Relaxed surfaces of GeIrSe (P21)

Miller indices refer to the conventional cell with roughly a = 6.2 Å, b = 6.2 Å, c = 6.3 Å, beta = 114.0°. A slab's termination, or an adsorbate's site, needn't be the most stable one. Unless it was free, the lattice is the bulk crystal's, which may come from another functional.

A (100) slab (8 Ge, 8 Ir and 8 Se atoms), relaxed in r2SCAN:
24
Lattice="6.1298 0 0 0 6.2669 0 0 0 23.9249" pbc="T T F"
Se 4.55 0.374 7.126
Ge 3.095 3.394 7.576
Ir 2.276 1.234 7.884
Ir 5.208 4.411 7.968
Se 1.439 5.206 7.991
Ge 0.039 2.061 8.203
Ge 3.081 1.811 10.087
Se 4.514 5.087 10.116
Ir 5.263 2.766 10.421
Ir 2.208 5.867 10.457
Ge 0.002 0.493 11.12
Se 1.499 3.543 11.083
Se 4.564 2.724 12.842
Ge 3.067 5.774 12.805
Ir 5.273 0.4 13.468
Ir 2.198 3.5 13.504
Se 1.449 1.18 13.809
Ge 0.016 4.456 13.838
Ge 3.104 4.206 15.722
Se 4.504 1.061 15.934
Ir 2.143 1.856 15.957
Ir 5.341 5.033 16.041
Ge 0.03 2.873 16.349
Se 1.485 5.893 16.799

A (001) slab (8 Ge, 8 Ir and 8 Se atoms), relaxed in r2SCAN with the first 12 atoms held:
24
Lattice="6.1298 0 0 0 6.1671 0 0 0 24.3616" pbc="T T F"
Ge 6.121 5.581 10
Se 1.467 2.234 10.383
Ir 2.198 4.57 10.483
Ir 5.263 1.597 10.99
Se 4.532 3.933 11.09
Ge 3.056 0.586 11.473
Se 1.506 4.263 12.888
Ge 0.027 1.04 13.188
Ir 5.269 3.336 13.353
Ir 2.204 0.289 13.849
Ge 3.092 2.586 14.013
Se 4.57 5.529 14.313
Se 1.5 0.608 7.129
Ge 0.062 3.692 7.68
Ir 5.337 5.855 7.744
Ir 2.145 2.739 8.175
Ge 3.085 5.076 8.212
Se 4.537 1.924 8.469
Ge 6.103 3.019 15.858
Ir 2.268 2.167 16.182
Se 1.418 6.035 16.294
Ir 5.225 5.293 16.548
Ge 3.096 4.266 16.738
Se 4.531 1.457 17.09
